Relaxed structures: R-3m RbLuS2(0001) on Fm-3m CaF2(111)

2 cells of RbLuS2(0001) on 2 of CaF2(111), with [11-20] along [10-1]; the film is strained by −2.8% and −2.8% in the plane and +2.0% along its normal. The learned potential PET-MAD placed the film on the substrate, for up to three pairs of terminations. DFT then relaxed up to 6 Å on each side of the interface, with the rest of the substrate held and the rest of the film rigid, and the same atoms of each slab alone.

The interface (12 Ca, 24 F, 6 Lu, 6 Rb and 12 S atoms), relaxed in r2SCAN+rVV10:
60
Lattice="3.8374 0 0 0 6.6465 0 0 0 56" pbc="T T F"
F 0.004 0.002 6.919
F 1.923 3.325 6.919
Ca 1.921 1.106 7.728
Ca 0.002 4.429 7.728
F 0.004 2.216 8.519
F 1.923 5.539 8.519
F 1.919 1.107 10.061
F 0 4.431 10.061
Ca 3.834 2.215 10.845
Ca 1.915 5.538 10.845
F 1.919 3.322 11.633
F 0 6.645 11.633
F 0 2.216 13.205
F 1.919 5.539 13.205
Ca 0 0 13.988
Ca 1.919 3.323 13.988
F 1.919 1.108 14.771
F 0 4.431 14.771
F 0 0 16.338
F 1.919 3.323 16.338
Ca 1.919 1.108 17.121
Ca 0 4.431 17.121
F 0 2.216 17.904
F 1.919 5.539 17.904
F 1.919 1.106 19.471
F 0.001 4.427 19.469
Ca 0.001 2.203 20.248
Ca 1.92 5.544 20.255
F 1.92 3.329 21.025
F 0.001 6.631 21.047
F 0.002 2.178 22.569
F 1.92 5.567 22.603
Ca 1.92 3.331 23.318
Ca 0.001 6.625 23.423
F 0.001 4.374 24.105
F 1.921 1.165 24.204
Rb 0.015 2.317 26.491
S 0.015 0.059 28.512
S 1.934 3.428 28.546
Lu 1.934 1.169 30.003
Lu 0.015 4.531 30.02
S 0.015 2.296 31.485
S 1.934 5.619 31.503
Rb 0.015 0.078 33.872
Rb 1.934 3.401 33.872
S 1.932 1.187 36.266
S 0.014 4.51 36.266
Lu 0.015 2.293 37.75
Lu 1.934 5.617 37.75
S 0.015 0.078 39.234
S 1.934 3.401 39.234
Rb 1.934 1.186 41.625
Rb 0.015 4.509 41.625
S 0.013 2.291 43.963
S 1.931 5.623 43.957
Lu 0.011 0.067 45.463
Lu 1.929 3.419 45.46
S 1.931 1.174 46.95
S 0.014 4.524 46.951
Rb 0.014 2.307 49.052

The strained slab of R-3m RbLuS2(0001) alone (6 Lu, 6 Rb and 12 S atoms), relaxed in r2SCAN+rVV10:
24
Lattice="3.8374 0 0 0 6.6465 0 0 0 35.84" pbc="T T F"
Rb 0.025 2.256 6.655
S 0.024 0.028 8.697
S 1.943 3.382 8.708
Lu 1.943 1.133 10.185
Lu 0.024 4.493 10.187
S 0.024 2.263 11.66
S 1.943 5.577 11.671
Rb 0.024 0.045 14.043
Rb 1.943 3.368 14.043
S 1.941 1.154 16.437
S 0.023 4.477 16.437
Lu 0.024 2.26 17.922
Lu 1.943 5.583 17.922
S 0.024 0.045 19.406
S 1.943 3.368 19.406
Rb 1.943 1.153 21.796
Rb 0.024 4.476 21.796
S 0.022 2.258 24.134
S 1.94 5.59 24.128
Lu 0.02 0.034 25.634
Lu 1.938 3.386 25.632
S 1.94 1.141 27.121
S 0.023 4.49 27.122
Rb 0.023 2.274 29.224
